Relaxed structures from a DFT study of atomic H adsorbed on Ge(100)-(2×1), with one SH and one H on each dimer, and every SH on the same side of the row

They can include metastable forms and reference structures, such as a clean host or a free molecule. Learned potentials proposed many of the starting structures, and made any amorphous part.

A slab (Ge56H25S4, net moment 1 μB), relaxed in r2SCAN+rVV10 with the first 32 atoms held:
85
Lattice="11.3135 0 0 0 11.3135 0 0 0 29" pbc="T T F"
H 3.677 0.849 5.008
H 9.332 0.846 5.002
H 4.809 1.98 5.006
H 10.468 1.982 5.001
H 0.847 3.673 5.001
H 6.505 3.678 5.008
H 1.982 4.81 5.002
H 7.637 4.81 5.006
H 3.675 6.502 5
H 9.333 6.506 5.008
H 4.812 7.638 5.001
H 10.465 7.64 5.005
H 0.85 9.334 5.009
H 6.503 9.33 5.001
H 1.98 10.467 5.006
H 7.641 10.466 5
Ge 2.828 0 5.938
Ge 8.485 0 5.938
Ge 0 2.828 5.938
Ge 5.657 2.828 5.938
Ge 2.828 5.657 5.938
Ge 8.485 5.657 5.938
Ge 0 8.485 5.938
Ge 5.657 8.485 5.938
Ge 1.414 1.414 7.353
Ge 7.071 1.414 7.353
Ge 4.243 4.243 7.353
Ge 9.899 4.243 7.353
Ge 1.414 7.071 7.353
Ge 7.071 7.071 7.353
Ge 4.243 9.899 7.353
Ge 9.899 9.899 7.353
Ge 11.31 0.015 8.763
Ge 8.495 2.813 8.755
Ge 2.802 2.855 8.764
Ge 0.021 5.635 8.757
Ge 5.642 5.66 8.763
Ge 2.842 8.478 8.755
Ge 8.463 8.507 8.761
Ge 5.68 11.289 8.755
Ge 4.243 1.411 10.08
Ge 7.056 4.216 10.124
Ge 9.901 7.068 10.086
Ge 1.44 9.917 10.126
Ge 9.905 1.422 10.215
Ge 4.235 7.067 10.212
Ge 1.407 4.247 10.261
Ge 7.069 9.902 10.253
Ge 2.873 0.027 11.506
Ge 5.633 2.779 11.5
Ge 8.489 5.649 11.455
Ge 0.005 8.483 11.454
Ge 8.5 0.031 11.671
Ge 11.285 2.834 11.699
Ge 2.818 5.69 11.693
Ge 5.624 8.471 11.671
Ge 1.469 1.355 12.997
Ge 7.029 1.471 13.026
Ge 4.308 4.195 12.979
Ge 9.81 4.316 13.029
Ge 7.13 7.008 12.967
Ge 1.34 7.164 13.026
Ge 9.965 9.843 12.969
Ge 4.184 9.942 13.026
Ge 6.179 5.146 14.239
Ge 9.015 7.957 14.209
Ge 7.95 3.358 14.295
Ge 10.78 6.192 14.262
Ge 2.295 9.025 14.296
Ge 0.505 10.798 14.25
Ge 3.039 2.63 14.383
Ge 5.756 11.214 14.385
H 6.777 10.192 14.916
H 5.094 0.562 15.596
H 8.308 3.009 15.747
H 2.649 8.657 15.744
S 1.716 3.811 15.756
H 11.031 5.95 15.757
H 2.628 4.766 16.022
S 11.189 0.219 16.269
S 5.432 5.742 16.271
S 8.51 8.444 16.373
H 6.39 6.673 16.471
H 10.334 10.508 16.479
H 9.376 7.542 16.87

A slab (Ge56H25S4, net moment 1 μB), relaxed in r2SCAN+rVV10 with the first 32 atoms held:
85
Lattice="11.3135 0 0 0 11.3135 0 0 0 29" pbc="T T F"
H 3.677 0.849 5.008
H 9.332 0.846 5.002
H 4.809 1.98 5.006
H 10.468 1.982 5.001
H 0.847 3.673 5.001
H 6.505 3.678 5.008
H 1.982 4.81 5.002
H 7.637 4.81 5.006
H 3.675 6.502 5
H 9.333 6.506 5.008
H 4.812 7.638 5.001
H 10.465 7.64 5.005
H 0.85 9.334 5.009
H 6.503 9.33 5.001
H 1.98 10.467 5.006
H 7.641 10.466 5
Ge 2.828 0 5.938
Ge 8.485 0 5.938
Ge 0 2.828 5.938
Ge 5.657 2.828 5.938
Ge 2.828 5.657 5.938
Ge 8.485 5.657 5.938
Ge 0 8.485 5.938
Ge 5.657 8.485 5.938
Ge 1.414 1.414 7.353
Ge 7.071 1.414 7.353
Ge 4.243 4.243 7.353
Ge 9.899 4.243 7.353
Ge 1.414 7.071 7.353
Ge 7.071 7.071 7.353
Ge 4.243 9.899 7.353
Ge 9.899 9.899 7.353
Ge 11.292 0.021 8.761
Ge 2.825 2.844 8.762
Ge 8.511 2.801 8.756
Ge 0.011 5.642 8.756
Ge 5.631 5.683 8.762
Ge 2.847 8.465 8.758
Ge 8.47 8.489 8.762
Ge 5.67 11.307 8.756
Ge 4.268 1.433 10.128
Ge 7.072 4.239 10.075
Ge 9.889 7.051 10.123
Ge 1.415 9.9 10.091
Ge 1.419 4.246 10.216
Ge 7.064 9.896 10.212
Ge 9.898 1.41 10.255
Ge 4.235 7.075 10.257
Ge 2.836 -0.001 11.459
Ge 5.701 2.86 11.504
Ge 8.465 5.609 11.489
Ge 0 8.484 11.465
Ge 0.017 2.851 11.673
Ge 2.799 5.662 11.694
Ge 5.645 8.518 11.687
Ge 8.454 11.294 11.677
Ge 1.485 1.357 12.98
Ge 7.014 1.463 13.019
Ge 4.296 4.188 12.999
Ge 9.851 4.292 13.014
Ge 7.134 7.02 12.967
Ge 1.336 7.151 13.024
Ge 9.957 9.839 12.994
Ge 4.166 9.985 13.026
Ge 9.021 7.944 14.231
Ge 0.538 10.793 14.229
Ge 5.134 0.531 14.287
Ge 3.353 2.308 14.253
Ge 10.794 6.167 14.276
Ge 2.295 9.021 14.273
Ge 8.569 2.743 14.386
Ge 5.874 5.462 14.378
H 9.572 1.735 14.963
H 7.874 3.444 15.557
H 5.488 0.17 15.737
H 11.132 5.829 15.736
S 4.629 6.68 15.793
H 2.562 8.756 15.758
H 5.558 7.645 15.951
S 2.809 3.072 16.285
S 8.456 8.596 16.318
S 0.131 0.105 16.355
H 2.213 1.927 16.675
H 8.225 7.346 16.759
H 11.216 10.166 16.793

A slab (Ge56H25S4, net moment 1 μB), relaxed in r2SCAN+rVV10 with the first 32 atoms held:
85
Lattice="11.3135 0 0 0 11.3135 0 0 0 29" pbc="T T F"
H 3.677 0.849 5.008
H 9.332 0.846 5.002
H 4.809 1.98 5.006
H 10.468 1.982 5.001
H 0.847 3.673 5.001
H 6.505 3.678 5.008
H 1.982 4.81 5.002
H 7.637 4.81 5.006
H 3.675 6.502 5
H 9.333 6.506 5.008
H 4.812 7.638 5.001
H 10.465 7.64 5.005
H 0.85 9.334 5.009
H 6.503 9.33 5.001
H 1.98 10.467 5.006
H 7.641 10.466 5
Ge 2.828 0 5.938
Ge 8.485 0 5.938
Ge 0 2.828 5.938
Ge 5.657 2.828 5.938
Ge 2.828 5.657 5.938
Ge 8.485 5.657 5.938
Ge 0 8.485 5.938
Ge 5.657 8.485 5.938
Ge 1.414 1.414 7.353
Ge 7.071 1.414 7.353
Ge 4.243 4.243 7.353
Ge 9.899 4.243 7.353
Ge 1.414 7.071 7.353
Ge 7.071 7.071 7.353
Ge 4.243 9.899 7.353
Ge 9.899 9.899 7.353
Ge 11.31 0.015 8.762
Ge 8.496 2.813 8.755
Ge 2.802 2.855 8.761
Ge 0.02 5.636 8.758
Ge 5.642 5.661 8.761
Ge 2.841 8.479 8.757
Ge 8.463 8.507 8.761
Ge 5.682 11.287 8.756
Ge 4.244 1.412 10.076
Ge 7.06 4.221 10.122
Ge 9.902 7.072 10.089
Ge 1.439 9.919 10.129
Ge 9.903 1.417 10.216
Ge 4.235 7.066 10.212
Ge 1.406 4.246 10.258
Ge 7.07 9.897 10.254
Ge 2.869 0.037 11.506
Ge 5.635 2.784 11.49
Ge 8.488 5.655 11.459
Ge 0.008 8.484 11.459
Ge 8.502 0.024 11.676
Ge 11.281 2.833 11.695
Ge 2.819 5.686 11.689
Ge 5.626 8.467 11.674
Ge 1.468 1.366 13.005
Ge 7.021 1.467 13.014
Ge 4.309 4.194 12.976
Ge 9.816 4.323 13.024
Ge 7.137 7.014 12.985
Ge 1.338 7.153 13.024
Ge 9.972 9.842 12.983
Ge 4.186 9.95 13.016
Ge 6.198 5.126 14.233
Ge 9.026 7.962 14.23
Ge 7.959 3.342 14.28
Ge 10.782 6.19 14.273
Ge 2.303 9.017 14.281
Ge 0.524 10.797 14.256
Ge 3.056 2.625 14.383
Ge 5.743 11.227 14.385
H 6.75 10.212 14.947
H 5.055 0.602 15.567
H 8.305 3.002 15.737
H 2.662 8.655 15.732
S 1.842 3.813 15.841
H 11.055 5.914 15.755
H 2.857 4.656 16.13
H 5.357 6.907 16.111
S 11.293 0.227 16.294
S 5.677 5.627 16.376
S 8.604 8.575 16.358
H 10.675 10.398 16.66
H 8.416 7.315 16.794

A slab (Ge56H25S4, net moment 1 μB), relaxed in r2SCAN+rVV10 with the first 32 atoms held:
85
Lattice="11.3135 0 0 0 11.3135 0 0 0 29" pbc="T T F"
H 3.677 0.849 5.008
H 9.332 0.846 5.002
H 4.809 1.98 5.006
H 10.468 1.982 5.001
H 0.847 3.673 5.001
H 6.505 3.678 5.008
H 1.982 4.81 5.002
H 7.637 4.81 5.006
H 3.675 6.502 5
H 9.333 6.506 5.008
H 4.812 7.638 5.001
H 10.465 7.64 5.005
H 0.85 9.334 5.009
H 6.503 9.33 5.001
H 1.98 10.467 5.006
H 7.641 10.466 5
Ge 2.828 0 5.938
Ge 8.485 0 5.938
Ge 0 2.828 5.938
Ge 5.657 2.828 5.938
Ge 2.828 5.657 5.938
Ge 8.485 5.657 5.938
Ge 0 8.485 5.938
Ge 5.657 8.485 5.938
Ge 1.414 1.414 7.353
Ge 7.071 1.414 7.353
Ge 4.243 4.243 7.353
Ge 9.899 4.243 7.353
Ge 1.414 7.071 7.353
Ge 7.071 7.071 7.353
Ge 4.243 9.899 7.353
Ge 9.899 9.899 7.353
Ge 11.292 0.021 8.762
Ge 2.825 2.843 8.761
Ge 8.513 2.8 8.756
Ge 0.011 5.641 8.756
Ge 5.63 5.684 8.761
Ge 2.846 8.467 8.758
Ge 8.47 8.489 8.762
Ge 5.67 11.306 8.757
Ge 4.265 1.43 10.127
Ge 7.073 4.238 10.072
Ge 9.889 7.05 10.123
Ge 1.415 9.901 10.094
Ge 1.417 4.244 10.215
Ge 7.066 9.897 10.213
Ge 9.9 1.411 10.258
Ge 4.235 7.078 10.255
Ge 5.702 2.857 11.497
Ge 8.466 5.607 11.487
Ge 0 8.483 11.465
Ge 2.836 11.312 11.464
Ge 0.021 2.849 11.681
Ge 2.795 5.666 11.687
Ge 5.644 8.521 11.687
Ge 8.454 11.296 11.679
Ge 1.485 1.349 12.993
Ge 7.012 1.464 13.02
Ge 4.294 4.19 12.982
Ge 9.849 4.29 13.015
Ge 7.136 7.023 12.963
Ge 1.34 7.154 13.025
Ge 9.96 9.841 12.993
Ge 4.164 9.984 13.031
Ge 3.35 2.318 14.249
Ge 9.026 7.941 14.227
Ge 0.528 10.791 14.248
Ge 5.13 0.536 14.288
Ge 10.799 6.165 14.274
Ge 2.292 9.024 14.278
Ge 8.567 2.743 14.389
Ge 5.877 5.451 14.36
H 9.566 1.739 14.98
H 7.863 3.454 15.55
H 5.489 0.178 15.738
H 11.128 5.833 15.738
S 4.62 6.617 15.81
H 2.571 8.741 15.756
H 5.594 7.504 16.105
S 2.637 2.953 16.279
S 8.439 8.57 16.323
S 0.089 0.065 16.368
H 3.667 3.793 16.498
H 10.673 10.271 16.618
H 8.528 7.331 16.838

A slab (Ge56H25S4, net moment 1 μB), relaxed in r2SCAN+rVV10 with the first 32 atoms held:
85
Lattice="11.3135 0 0 0 11.3135 0 0 0 29" pbc="T T F"
H 3.677 0.849 5.008
H 9.332 0.846 5.002
H 4.809 1.98 5.006
H 10.468 1.982 5.001
H 0.847 3.673 5.001
H 6.505 3.678 5.008
H 1.982 4.81 5.002
H 7.637 4.81 5.006
H 3.675 6.502 5
H 9.333 6.506 5.008
H 4.812 7.638 5.001
H 10.465 7.64 5.005
H 0.85 9.334 5.009
H 6.503 9.33 5.001
H 1.98 10.467 5.006
H 7.641 10.466 5
Ge 2.828 0 5.938
Ge 8.485 0 5.938
Ge 0 2.828 5.938
Ge 5.657 2.828 5.938
Ge 2.828 5.657 5.938
Ge 8.485 5.657 5.938
Ge 0 8.485 5.938
Ge 5.657 8.485 5.938
Ge 1.414 1.414 7.353
Ge 7.071 1.414 7.353
Ge 4.243 4.243 7.353
Ge 9.899 4.243 7.353
Ge 1.414 7.071 7.353
Ge 7.071 7.071 7.353
Ge 4.243 9.899 7.353
Ge 9.899 9.899 7.353
Ge 11.292 0.022 8.763
Ge 2.806 2.848 8.762
Ge 8.508 2.806 8.756
Ge 0.022 5.636 8.757
Ge 5.634 5.681 8.761
Ge 2.848 8.466 8.758
Ge 8.464 8.507 8.761
Ge 5.675 11.293 8.757
Ge 4.242 1.41 10.093
Ge 7.073 4.241 10.08
Ge 9.904 7.07 10.088
Ge 1.418 9.9 10.093
Ge 7.066 9.902 10.249
Ge 9.898 1.417 10.254
Ge 1.411 4.244 10.251
Ge 4.237 7.075 10.252
Ge 5.667 2.823 11.446
Ge 8.494 5.646 11.445
Ge 0.009 8.486 11.459
Ge 2.828 11.306 11.47
Ge 8.472 0.008 11.705
Ge 11.309 2.837 11.713
Ge 2.82 5.664 11.709
Ge 5.646 8.493 11.708
Ge 1.488 1.348 13.003
Ge 6.985 1.488 13.014
Ge 4.314 4.163 12.98
Ge 9.824 4.326 13.017
Ge 7.146 6.996 12.975
Ge 1.343 7.148 13.033
Ge 9.966 9.83 12.986
Ge 4.168 9.97 13.041
Ge 6.21 5.105 14.226
Ge 9.004 7.962 14.239
Ge 5.129 0.534 14.287
Ge 3.353 2.314 14.263
Ge 7.975 3.335 14.268
Ge 10.783 6.185 14.284
Ge 2.299 9.01 14.322
Ge 0.506 10.804 14.261
H 5.509 0.188 15.732
H 8.311 2.999 15.728
H 11.133 5.825 15.734
H 4.923 6.55 16.161
S 11.213 0.259 16.273
S 2.663 2.953 16.293
S 8.383 8.719 16.26
S 5.794 5.553 16.404
H 3.722 3.77 16.489
H 7.79 7.564 16.63
H 10.587 10.437 16.642
H 5.188 9.028 16.962
H 4.467 9.014 17.146

A slab (Ge56H24S4), relaxed in r2SCAN+rVV10 with the first 32 atoms held:
84
Lattice="11.3135 0 0 0 11.3135 0 0 0 29" pbc="T T F"
H 3.677 0.849 5.008
H 9.332 0.846 5.002
H 4.809 1.98 5.006
H 10.468 1.982 5.001
H 0.847 3.673 5.001
H 6.505 3.678 5.008
H 1.982 4.81 5.002
H 7.637 4.81 5.006
H 3.675 6.502 5
H 9.333 6.506 5.008
H 4.812 7.638 5.001
H 10.465 7.64 5.005
H 0.85 9.334 5.009
H 6.503 9.33 5.001
H 1.98 10.467 5.006
H 7.641 10.466 5
Ge 2.828 0 5.938
Ge 8.485 0 5.938
Ge 0 2.828 5.938
Ge 5.657 2.828 5.938
Ge 2.828 5.657 5.938
Ge 8.485 5.657 5.938
Ge 0 8.485 5.938
Ge 5.657 8.485 5.938
Ge 1.414 1.414 7.353
Ge 7.071 1.414 7.353
Ge 4.243 4.243 7.353
Ge 9.899 4.243 7.353
Ge 1.414 7.071 7.353
Ge 7.071 7.071 7.353
Ge 4.243 9.899 7.353
Ge 9.899 9.899 7.353
Ge 11.291 0.021 8.761
Ge 8.507 2.807 8.757
Ge 2.806 2.85 8.762
Ge 0.021 5.635 8.756
Ge 5.635 5.679 8.761
Ge 2.85 8.465 8.757
Ge 8.462 8.507 8.762
Ge 5.676 11.294 8.757
Ge 4.241 1.411 10.089
Ge 7.071 4.24 10.086
Ge 9.9 7.067 10.086
Ge 1.415 9.898 10.087
Ge 9.898 1.415 10.252
Ge 1.411 4.245 10.254
Ge 4.242 7.075 10.251
Ge 7.066 9.904 10.252
Ge 0.009 8.473 11.449
Ge 5.665 2.817 11.451
Ge 8.492 5.648 11.452
Ge 2.835 11.303 11.456
Ge 8.475 0.009 11.71
Ge 11.309 2.83 11.711
Ge 2.824 5.666 11.708
Ge 5.646 8.497 11.713
Ge 1.49 1.334 12.992
Ge 6.99 1.493 13.027
Ge 4.317 4.165 12.98
Ge 9.814 4.309 13.019
Ge 7.145 6.998 12.986
Ge 1.346 7.157 13.021
Ge 9.974 9.822 12.978
Ge 4.157 9.977 13.031
Ge 6.177 5.131 14.244
Ge 9.039 7.928 14.234
Ge 5.127 0.528 14.285
Ge 3.351 2.304 14.251
Ge 7.955 3.354 14.291
Ge 10.809 6.16 14.267
Ge 2.292 9.021 14.298
Ge 0.505 10.794 14.256
H 5.487 0.172 15.736
H 8.314 3.001 15.741
H 11.14 5.83 15.731
H 2.651 8.65 15.743
S 11.132 0.169 16.279
S 2.595 2.857 16.285
S 5.393 5.717 16.262
H 10.068 10.652 16.298
S 8.408 8.413 16.358
H 3.747 3.437 16.679
H 6.531 6.329 16.65
H 9.6 8.107 16.899
